Relaxed structures from a DFT study of interstitial O in amorphous InGaZnO4

They can include metastable forms and reference structures, such as a clean host or a free molecule. Learned potentials proposed many of the starting structures, and made any amorphous part.

A periodic cell (Ga24In24O97Zn24, charge -2), relaxed in r2SCAN:
169
Lattice="12.8387 0 0 0 12.8387 0 0 0 12.8387" pbc="T T T"
Ga 5.462 2.77 0.131
O 2.431 6.04 0.192
O 12.621 9.359 0.193
In 6.74 12.242 0.228
In 12.673 12.614 0.18
O 9.76 6.619 0.517
O 7.05 10.038 0.535
Zn 3.083 10.555 0.465
Zn 11.368 2.776 0.603
O 9.933 9.804 0.629
O 6.708 4.013 0.668
In 0.803 7.644 0.711
In 8.5 8.327 0.736
O 5.648 1.092 0.803
In 1.664 2.397 0.783
O 2.736 8.566 1.012
Zn 9.468 11.682 1.009
O 4.933 6.398 1.24
O 1.555 11.635 1.306
O 4.773 11.324 1.358
Zn 8.485 3.593 1.513
O 12.636 1.555 1.573
O 11.286 11.947 1.645
Ga 3.455 5.214 1.658
Zn 4.258 0.246 1.776
Zn 11.647 9.999 1.772
Zn 10.85 6.011 2.017
O 1.881 4.006 2.118
O 10.466 4.031 2.118
O 7.907 12.232 2.085
O 2.704 1.171 2.339
O 12.719 6.662 2.339
O 4.5 3.775 2.45
In 6.196 10.116 2.505
O 7.603 8.361 2.651
O 7.607 5.385 2.849
Zn 6.078 6.929 2.837
O 7.612 2.395 2.902
Ga 3.068 8.168 2.852
Zn 11.772 0.467 3.027
Ga 1.82 12.369 2.965
O 2.811 6.331 3.081
O 4.821 8.597 3.199
Ga 8.28 0.741 3.297
In 6.266 3.921 3.514
O 1.618 9.039 3.525
O 10.141 1.391 3.629
In 3.027 2.819 3.619
In 0.792 5.188 3.608
O 10.079 6.764 3.638
O 11.29 9.346 3.567
Zn 9.297 8.517 3.734
Ga 10.614 3.207 3.768
Zn 12.757 8.093 3.856
O 3.135 11.753 4.099
O 0.44 12.775 4.069
Ga 8.754 5.715 4.246
O 12.326 3.618 4.331
O 5.386 5.849 4.385
O 6.14 10.572 4.514
O 9.321 4.021 4.839
O 2.368 4.361 4.844
O 4.289 1.875 4.941
Ga 3.576 5.801 4.948
O 8.248 12.661 4.885
O 0.085 6.597 5.045
Zn 2.213 10.186 4.957
Zn 5.045 9.016 5.176
O 8.979 9.553 5.292
Zn 4.15 12.792 5.389
O 3.369 7.524 5.49
O 6.59 3.78 5.634
In 10.98 10.069 5.589
Zn 9.825 0.701 5.743
Ga 7.151 11.442 5.75
O 11.022 12.097 5.715
O 8.162 6.403 5.855
O 0.559 10.293 6.02
Ga 8.28 3.356 6.247
In 0.169 12.361 6.18
O 3.682 9.961 6.306
In 12.567 3.2 6.378
O 5.844 12.701 6.424
O 10.73 2.335 6.514
In 6.147 6.109 6.484
In 4.719 3.08 6.583
O 6.142 8.229 6.596
O 0.656 1.432 6.735
O 4.216 5.127 6.722
Zn 8.095 8.646 6.721
Ga 12.801 6.412 6.819
O 8.374 1.6 6.933
O 2.744 12.597 6.979
O 0.773 4.746 7.214
O 11.377 8.971 7.29
Zn 9.329 5.999 7.408
In 3.054 8.096 7.411
O 7.468 10.578 7.436
Ga 6.79 0.902 7.617
O 3.027 2.638 7.729
O 11.239 5.856 7.684
O 0.924 7.733 7.672
Ga 3.306 11.057 7.736
O 8.658 4.21 7.84
Ga 2.025 1.173 7.923
Ga 0.221 9.684 7.908
O 5.986 2.475 8.091
O 12.512 11.493 8.227
O 8.898 7.692 8.301
Zn 5.892 9.474 8.258
In 9.909 2.349 8.445
In 2.475 4.506 8.428
O 2.12 9.855 8.537
O 6.335 6.034 8.687
O 2.784 6.491 8.944
O 4.511 8.281 8.977
Zn 10.515 8.708 9.005
O 4.609 11.037 9.004
O 7.095 0.126 9.231
O 11.815 3.178 9.164
Ga 11.68 5.012 9.27
O 10.26 0.486 9.42
O 1.214 0.681 9.497
In 6.701 3.862 9.514
O 4.397 4.364 9.536
Ga 4.623 6.367 9.495
Ga 1.111 7.491 9.632
In 7.998 11.158 9.553
Ga 11.358 11.861 9.573
O 0.416 5.775 9.832
O 12.657 8.899 9.753
O 9.973 10.553 9.765
O 7.067 9.261 9.994
Zn 5.317 12.631 10.009
O 8.63 2.707 10.089
In 7.896 7.263 10.076
Zn 3.517 9.679 10.21
O 1.982 3.491 10.343
O 3.841 0.964 10.381
O 10.448 5.335 10.599
In 0.169 2.175 10.653
Ga 3.871 2.92 10.714
Ga 2.35 12.831 10.834
O 7.59 5.299 10.925
O 9.994 8.105 10.921
O 5.751 2.784 11.127
O 2.024 8.118 11.173
O 6.22 11.408 11.242
In 9.487 1.221 11.335
O 4.666 6.465 11.334
Zn 0.7 9.914 11.274
O 2.396 11.062 11.341
O 12.077 11.376 11.284
Zn 9.112 4.161 11.369
In 1.181 5.07 11.672
Ga 6.232 9.522 11.724
Zn 10.757 9.844 11.676
O 11.519 1.254 11.85
Ga 10.788 6.7 11.813
O 4.434 9.224 11.943
O 1.436 0.916 12.133
O 7.127 7.705 12.118
O 8.687 12.417 12.199
O 12.501 6.433 12.332
Ga 3.539 7.574 12.333
O 0.161 3.468 12.434
In 6.25 5.795 12.54
O 3.594 3.115 12.654
O 9.474 2.888 12.776

A periodic cell (Ga24In24O97Zn24, charge -2), relaxed in HSE06:
169
Lattice="12.8387 0 0 0 12.8387 0 0 0 12.8387" pbc="T T T"
Ga 5.475 2.761 0.107
O 2.436 6.038 0.18
O 12.644 9.348 0.217
In 6.76 12.242 0.23
In 12.671 12.627 0.183
O 9.782 6.663 0.524
O 7.036 10.041 0.539
Zn 3.06 10.559 0.478
Zn 11.374 2.79 0.602
O 6.705 4.021 0.626
O 9.922 9.819 0.626
In 0.805 7.634 0.725
In 8.497 8.343 0.729
O 5.657 1.083 0.777
In 1.667 2.399 0.787
O 2.733 8.554 1.005
Zn 9.473 11.7 1.02
O 4.945 6.387 1.231
O 1.549 11.662 1.321
O 4.76 11.319 1.37
Zn 8.473 3.586 1.498
O 12.644 1.561 1.57
O 11.297 11.951 1.64
Ga 3.467 5.22 1.656
Zn 4.266 0.253 1.758
Zn 11.644 10.003 1.771
Zn 10.845 6.011 2.026
O 1.899 4.004 2.115
O 10.469 4.027 2.123
O 7.906 12.24 2.092
O 2.716 1.186 2.345
O 12.733 6.643 2.342
O 4.516 3.789 2.464
In 6.178 10.106 2.498
O 7.606 8.357 2.631
Zn 6.083 6.92 2.831
Ga 3.075 8.162 2.844
O 7.602 2.39 2.889
O 7.613 5.361 2.855
Zn 11.774 0.473 3.017
Ga 1.816 12.398 2.976
O 2.824 6.33 3.075
O 4.822 8.594 3.194
Ga 8.277 0.745 3.3
In 6.275 3.916 3.526
O 1.637 9.026 3.535
O 10.14 1.393 3.633
In 3.049 2.834 3.611
In 0.805 5.179 3.607
O 10.069 6.743 3.648
O 11.308 9.331 3.573
Zn 9.293 8.496 3.731
Ga 10.616 3.206 3.766
Zn 12.777 8.076 3.863
O 3.116 11.778 4.116
O 0.431 12.786 4.077
O 12.33 3.613 4.326
Ga 8.754 5.689 4.254
O 5.401 5.85 4.387
O 6.156 10.555 4.501
O 9.327 4.001 4.848
O 2.378 4.368 4.828
Ga 3.593 5.799 4.944
O 8.238 12.67 4.885
O 4.269 1.9 4.961
O 0.093 6.571 5.05
Zn 2.21 10.2 4.956
Zn 5.044 9.011 5.177
O 9.002 9.519 5.294
Zn 4.124 12.823 5.415
O 3.381 7.512 5.498
O 6.59 3.755 5.624
In 10.978 10.06 5.579
Zn 9.826 0.699 5.742
Ga 7.127 11.46 5.738
O 11.009 12.078 5.722
O 8.154 6.368 5.859
O 0.565 10.318 6.032
In 0.139 12.363 6.181
In 12.591 3.166 6.348
Ga 8.271 3.36 6.256
O 3.678 9.949 6.311
O 5.851 12.723 6.414
O 10.767 2.308 6.539
In 6.144 6.111 6.485
In 4.712 3.091 6.597
O 6.147 8.218 6.593
O 0.683 1.41 6.726
O 4.237 5.123 6.707
Zn 8.09 8.65 6.72
Ga 12.813 6.383 6.822
O 8.387 1.607 6.936
O 2.793 12.603 7.024
O 0.756 4.708 7.226
O 11.378 9.006 7.293
Zn 9.337 6 7.409
In 3.036 8.082 7.404
O 7.452 10.574 7.412
Ga 6.798 0.917 7.609
O 3.02 2.643 7.739
O 11.25 5.879 7.705
O 0.918 7.72 7.667
Ga 3.306 11.036 7.741
O 8.69 4.203 7.834
Ga 2.034 1.167 7.934
Ga 0.216 9.701 7.912
O 6.004 2.494 8.076
O 12.508 11.507 8.241
O 8.889 7.689 8.309
Zn 5.868 9.447 8.252
In 9.919 2.36 8.447
In 2.448 4.488 8.457
O 2.11 9.843 8.526
O 6.32 6.012 8.677
O 2.776 6.467 8.92
O 4.487 8.254 8.956
Zn 10.51 8.716 9
O 4.601 11.006 9.013
O 7.078 0.103 9.203
O 11.797 3.19 9.215
Ga 11.681 5.021 9.282
O 10.275 0.512 9.436
O 1.216 0.702 9.51
In 6.684 3.864 9.521
O 4.38 4.352 9.542
Ga 4.608 6.35 9.481
In 7.971 11.137 9.499
Ga 1.107 7.492 9.62
Ga 11.344 11.87 9.577
O 12.66 8.9 9.747
O 0.421 5.777 9.843
O 9.943 10.578 9.753
O 7.053 9.256 9.985
Zn 5.31 12.604 10.009
O 8.629 2.709 10.083
In 7.891 7.27 10.077
Zn 3.493 9.657 10.211
O 3.836 0.95 10.39
O 1.974 3.492 10.36
O 10.454 5.364 10.609
In 0.167 2.182 10.667
Ga 3.865 2.907 10.718
Ga 2.338 12.833 10.844
O 7.58 5.313 10.908
O 9.998 8.121 10.92
O 5.746 2.775 11.107
O 2.041 8.12 11.141
O 6.25 11.409 11.246
In 9.5 1.244 11.336
Zn 9.114 4.174 11.34
O 4.666 6.468 11.32
Zn 0.676 9.91 11.285
O 2.376 11.066 11.348
O 12.051 11.378 11.293
In 1.174 5.075 11.679
Ga 6.228 9.53 11.721
Zn 10.714 9.874 11.666
Ga 10.797 6.726 11.818
O 11.526 1.262 11.858
O 4.438 9.216 11.933
O 1.432 0.92 12.142
O 7.139 7.711 12.113
O 8.694 12.479 12.238
O 12.511 6.448 12.33
Ga 3.531 7.575 12.312
O 0.177 3.473 12.443
In 6.243 5.807 12.522
O 3.605 3.093 12.654
O 9.485 2.915 12.761
